Relaxed point defects in CuZn14Al9V8N32 (P1)

Each is one defect in a periodic cell, named by the atoms that it adds and removes. Nearby atoms may have rearranged, and its site needn't be the most stable one. Unless it was free, the lattice is the bulk crystal's, which may come from another functional.

Li in place of one Zn atom (Al9CuLiN32V8Zn13, charge +1), loosely relaxed in r2SCAN:
64
Lattice="5.4515 5.1084 -6.3522 -5.4647 5.1117 -6.3598 -5.4546 5.1644 6.3519" pbc="T T T"
N -2.036 9.571 -10.333
Zn -0.939 10.239 -8.753
Al 0.979 7.685 -8.694
N -0.804 7.114 -8.579
N -3.455 7.247 -7.332
N -3.535 12.241 -7.266
N 2.006 7.124 -7.197
Zn -3.618 10.141 -7.201
V -1.771 7.707 -7.144
N -1.712 9.505 -7.063
N -1.039 7.035 -5.551
Zn 0.933 7.672 -5.558
Zn -4.512 12.272 -5.586
Al 4.246 4.852 -5.535
Al -1.001 5.141 -5.546
N -4.981 5.562 -5.529
Li -4.378 7.732 -5.546
Al -0.93 10.25 -5.546
N 0.785 4.573 -5.449
N -4.568 9.832 -5.417
N -2.128 4.613 -4.148
N -1.908 9.586 -4.061
N -7.388 9.653 -4.068
V 1.709 5.107 -3.956
V -3.755 5.324 -3.956
Zn -7.213 7.613 -3.962
N 1.782 6.925 -3.891
Al -1.798 7.686 -3.945
V -3.651 10.224 -3.926
Zn -7.314 12.714 -3.897
N -3.686 12.049 -3.827
N -3.541 7.061 -3.718
N 0.903 4.45 -2.511
N -4.485 4.464 -2.535
N -4.5 9.576 -2.476
Al 0.919 2.582 -2.403
Cu -1.004 5.15 -2.424
N -0.884 7.199 -2.365
Al 0.944 7.676 -2.393
Zn -0.923 10.23 -2.391
Zn -6.419 10.252 -2.383
N -0.86 1.979 -2.278
Al -4.532 7.714 -2.295
N -6.31 7.16 -2.23
Zn -3.56 5.072 -0.806
N -3.534 7.112 -0.83
V -1.809 7.62 -0.826
V -7.276 7.72 -0.773
N -1.83 9.427 -0.77
Zn -3.689 10.286 -0.781
Zn -9.139 10.415 -0.828
V -1.664 2.456 -0.744
N -1.661 4.237 -0.678
N -7.28 9.54 -0.693
N -0.651 1.567 0.72
N -6.489 7.025 0.708
N -1.006 6.996 0.695
Al -0.934 5.082 0.811
Zn -4.568 7.704 0.805
N -4.586 4.594 0.9
V -3.666 5.116 2.382
Zn -7.307 7.78 2.403
N -3.75 6.916 2.467
N -4.466 4.451 3.874

Li in place of one Zn atom (Al9CuLiN32V8Zn13, atomic moments summing to 0.6 μB), loosely relaxed in r2SCAN:
64
Lattice="5.4515 5.1084 -6.3522 -5.4647 5.1117 -6.3598 -5.4546 5.1644 6.3519" pbc="T T T"
Al 0.954 7.654 -8.662
Zn -0.889 10.27 -8.71
N -0.785 7.058 -8.44
N -3.525 12.303 -7.271
N 1.942 7.134 -7.178
N -3.522 7.163 -7.242
Zn -3.636 10.278 -7.165
V -1.781 7.696 -7.128
N -1.726 9.508 -7.078
Al 4.581 5.155 -5.598
Zn -4.513 7.692 -5.554
Zn -4.507 12.843 -5.588
N 0.742 4.576 -5.46
Al -0.986 5.164 -5.521
N -1.052 7.062 -5.529
Zn 0.957 7.685 -5.487
Al -0.925 10.241 -5.54
N -4.588 4.594 -5.439
N -4.571 9.717 -5.429
N -2.003 4.576 -4.057
N -1.92 9.612 -4.061
N -7.364 9.818 -4.079
Zn -7.31 7.685 -3.96
Al -1.848 7.707 -3.951
V -3.664 10.261 -3.956
Li -6.875 12.389 -3.96
N 2.678 3.346 -3.95
V 1.686 4.938 -3.907
V -3.663 5.142 -3.94
N 1.816 6.853 -3.869
N -3.607 7.006 -3.864
N -3.751 12.06 -3.863
N -4.487 4.421 -2.485
N -4.443 9.579 -2.485
N 0.808 4.498 -2.409
Cu -1.012 5.263 -2.396
N -0.884 7.316 -2.396
Al -4.499 7.705 -2.367
Al 0.97 7.704 -2.446
Zn -0.892 10.246 -2.38
N -0.85 1.989 -2.275
Al 0.897 2.641 -2.316
N -6.292 7.179 -2.267
Zn -6.361 10.233 -2.349
N -3.506 7.168 -0.88
V -1.777 2.563 -0.78
Zn -3.585 5.138 -0.79
V -7.254 7.721 -0.785
V -1.76 7.706 -0.806
Zn -9.078 10.296 -0.816
N -1.735 4.334 -0.717
N -7.211 9.523 -0.677
N -1.732 9.537 -0.657
Zn -3.627 10.274 -0.716
N -0.872 6.964 0.521
N -0.946 1.9 0.719
Al -0.892 5.119 0.73
N -6.496 7.002 0.701
Zn -4.613 7.74 0.692
N -4.556 4.686 0.94
V -3.587 5.327 2.377
Zn -7.289 7.725 2.422
N -3.586 7.262 2.459
N -4.396 4.525 3.807

Li in place of one Zn atom (Al36Cu4LiN128V32Zn55, charge -1), relaxed in r2SCAN:
256
Lattice="-10.9131 -10.2695 -0.0074 10.9194 -10.2761 0.0079 0.0132 -10.2202 12.712" pbc="T T T"
N -1.028 -18.664 0.69
N -6.471 -13.555 0.702
N 4.447 -13.558 0.71
N -0.975 -13.533 0.676
N -0.976 -8.401 0.71
N -0.972 -3.257 0.676
Li 0.916 -18.014 0.805
Al -0.908 -15.426 0.803
Al 4.53 -15.441 0.818
Zn -4.555 -12.836 0.797
Zn 0.935 -12.835 0.807
Zn 6.361 -12.839 0.804
Al -6.388 -10.267 0.842
Al -0.928 -10.281 0.825
Al 4.531 -10.277 0.844
Al 9.99 -10.252 0.825
N -6.498 -8.37 0.806
N 4.411 -8.371 0.81
Zn -4.543 -7.702 0.801
Zn 0.913 -7.708 0.803
Zn 6.392 -7.707 0.806
Al 4.532 -5.162 0.821
Al -0.922 -5.135 0.796
Zn 0.926 -2.52 0.801
N -4.587 -15.938 0.915
N -10.047 -10.764 0.918
N -4.604 -10.809 0.918
N 0.875 -10.788 0.928
N 6.311 -10.813 0.926
N -4.586 -5.663 0.911
N 0.869 -5.671 0.929
N 0.879 -15.917 0.953
N 3.548 -16.085 2.298
N -1.921 -15.925 2.309
N -7.41 -10.82 2.3
N -1.924 -10.815 2.314
N 3.501 -10.821 2.308
N 8.992 -10.812 2.317
N 3.539 -5.806 2.3
N -1.915 -5.655 2.302
V 1.827 -20.515 2.422
Zn -1.826 -17.967 2.382
Al 3.602 -18 2.404
V -3.659 -15.394 2.396
V 1.789 -15.429 2.395
V 7.26 -15.396 2.399
Zn -7.291 -12.826 2.418
Zn -1.837 -12.841 2.393
Zn 3.623 -12.846 2.43
Zn 9.081 -12.832 2.398
V -3.678 -10.265 2.411
V 1.819 -10.264 2.412
V 7.239 -10.267 2.418
Zn -1.845 -7.694 2.397
Al 3.612 -7.72 2.409
V 1.791 -5.146 2.402
N -3.723 -18.725 2.49
N 1.865 -18.697 2.531
N -9.19 -13.62 2.481
N -3.73 -13.591 2.482
N 1.732 -13.613 2.494
N 7.19 -13.595 2.487
N -3.724 -8.451 2.486
N 1.846 -8.394 2.495
N 0.997 -21.227 3.884
N -4.447 -16.083 3.877
N 0.994 -16.093 3.88
N 6.473 -16.084 3.877
N 1.001 -10.955 3.876
N 6.466 -10.955 3.881
N -4.452 -10.949 3.873
N 0.997 -5.815 3.873
Zn -0.907 -20.532 3.961
N 4.556 -18.407 4
Al -4.528 -17.965 3.978
Al 0.948 -17.972 3.984
Zn -6.363 -15.401 3.971
Zn -0.91 -15.401 3.975
Zn 4.544 -15.41 3.969
Al -9.975 -12.822 3.994
Al -4.539 -12.819 3.981
Al 0.947 -12.837 4
Al 6.38 -12.823 3.988
Zn -0.912 -10.264 3.964
Cu -6.356 -10.189 3.979
Cu 4.562 -10.197 3.985
N 4.551 -8.137 3.994
Al -4.535 -7.69 3.975
Al 0.942 -7.696 3.992
Zn -0.921 -5.12 3.975
N -0.848 -18.497 4.105
N -6.312 -13.39 4.086
N -0.855 -13.365 4.13
N 4.609 -13.395 4.099
N 10.059 -13.367 4.135
N -0.846 -8.226 4.099
N -3.527 -18.484 5.478
N 1.942 -18.483 5.5
N -8.989 -13.358 5.487
N 1.928 -13.361 5.501
N -3.517 -13.344 5.477
N 7.4 -13.348 5.484
N -3.529 -8.21 5.473
N 1.938 -8.217 5.489
V -1.787 -23.09 5.592
Zn -3.627 -20.514 5.563
Zn 1.888 -20.528 5.56
V -7.239 -17.956 5.554
V -1.782 -17.955 5.579
V 3.679 -17.958 5.565
Zn -9.064 -15.382 5.591
Zn -3.601 -15.391 5.579
Zn 1.851 -15.392 5.587
Zn 7.314 -15.394 5.583
V -7.237 -12.814 5.576
V -1.789 -12.818 5.589
V 3.68 -12.819 5.584
Zn 1.886 -10.264 5.567
Zn -3.632 -10.241 5.564
V -1.785 -7.683 5.578
N -1.723 -21.3 5.661
N 3.759 -21.316 5.671
N -7.177 -16.153 5.665
N 3.741 -16.153 5.673
N 9.211 -16.153 5.682
N -1.705 -16.149 5.679
N -1.727 -11.027 5.66
N 3.757 -11.043 5.67
N -6.422 -18.639 7.024
N 4.496 -18.643 7.04
N -1.004 -18.665 7.061
N -6.428 -13.509 7.059
N 4.488 -13.51 7.069
N -1.012 -8.392 7.058
N -1.035 -23.751 7.165
Zn 0.937 -23.084 7.159
Al -0.915 -20.541 7.172
Al 4.544 -20.521 7.157
Zn -4.519 -17.93 7.157
Zn 0.912 -17.946 7.155
Zn 6.396 -17.932 7.162
Al -6.382 -15.388 7.176
Al -0.923 -15.382 7.197
Al 4.534 -15.389 7.181
Al 9.992 -15.387 7.205
N -1.041 -13.477 7.164
Zn -4.539 -12.816 7.157
Zn 0.931 -12.811 7.161
Zn 6.375 -12.816 7.161
Al -0.921 -10.269 7.173
Al 4.54 -10.249 7.157
Zn 0.905 -7.675 7.153
N -4.58 -21.05 7.284
N 0.88 -21.048 7.272
N -10.062 -15.919 7.266
N -4.578 -15.895 7.282
N 0.857 -15.918 7.278
N 6.337 -15.898 7.284
N -4.584 -10.779 7.283
N 0.873 -10.778 7.269
N -1.901 -21.187 8.654
N 3.55 -21.043 8.663
N -7.377 -15.922 8.664
N -1.949 -15.929 8.662
N 3.539 -15.923 8.672
N 8.962 -15.933 8.666
N -1.91 -10.913 8.653
N 3.547 -10.77 8.66
V 1.788 -25.652 8.768
N -3.605 -23.771 8.847
N 1.741 -23.836 8.843
Al -1.836 -23.1 8.764
Zn 3.624 -23.084 8.757
V -3.652 -20.533 8.756
V 1.808 -20.509 8.754
V 7.261 -20.532 8.763
N -9.182 -18.703 8.822
N -3.711 -18.735 8.843
N 1.736 -18.707 8.841
N 7.198 -18.735 8.85
Zn -7.287 -17.947 8.753
Zn -1.815 -17.946 8.781
Zn 3.625 -17.945 8.752
Zn 9.104 -17.95 8.799
V -3.631 -15.369 8.767
V 1.784 -15.375 8.769
V 7.282 -15.372 8.768
N 1.738 -13.562 8.847
N -3.604 -13.5 8.849
Al -1.837 -12.826 8.764
Zn 3.621 -12.806 8.757
V 1.805 -10.232 8.751
N 1.018 -26.332 10.228
N -4.446 -21.195 10.227
N 1.024 -21.201 10.232
N 6.468 -21.199 10.233
N -4.445 -16.063 10.228
N 1.015 -16.065 10.232
N 6.464 -16.066 10.231
N 1.026 -10.917 10.234
Cu -0.888 -25.585 10.341
N -0.895 -23.521 10.346
Al -4.507 -23.075 10.348
Al 0.939 -23.086 10.341
Zn -6.37 -20.498 10.327
Zn -0.893 -20.517 10.336
Zn 4.549 -20.51 10.336
Al -9.98 -17.931 10.341
Al 0.93 -17.934 10.343
Zn -6.365 -15.374 10.319
Zn 4.554 -15.371 10.323
Cu -0.887 -15.304 10.338
N -0.896 -13.245 10.347
Al -4.509 -12.803 10.347
Al 0.936 -12.797 10.339
Zn -0.892 -10.235 10.335
N -0.842 -18.504 10.45
Al -4.506 -17.943 10.355
Al 6.409 -17.945 10.366
N 4.624 -23.611 10.458
N -6.291 -18.478 10.462
N 4.608 -18.477 10.483
N 10.081 -18.51 10.453
N 4.618 -13.337 10.461
N -3.512 -23.597 11.844
N 1.944 -23.605 11.835
N -8.919 -18.451 11.787
N 1.95 -18.461 11.837
N -3.513 -13.324 11.844
N 1.935 -13.323 11.837
V -1.765 -28.195 11.943
Zn 1.835 -25.665 11.949
Zn -3.556 -25.648 11.919
V -7.233 -23.062 11.934
V -1.772 -23.073 11.917
V 3.683 -23.074 11.94
Zn -9.053 -20.463 11.945
Zn 1.867 -20.511 11.938
N -3.519 -18.467 11.851
N 7.38 -18.474 11.854
V -7.24 -17.927 11.934
V -1.77 -17.926 11.939
V 3.677 -17.932 11.948
Zn -3.564 -15.368 11.92
Zn 1.836 -15.351 11.922
V -1.775 -12.793 11.916
N -1.693 -26.411 12.028
N 3.745 -26.402 12.013
N -7.153 -21.261 12.03
N -1.708 -21.267 12.027
N 3.763 -21.264 12.036
N 9.207 -21.272 12.033
Zn -3.592 -20.494 11.952
Zn 7.324 -20.488 11.96
N -1.693 -16.151 12.022
N 3.74 -16.14 12.019
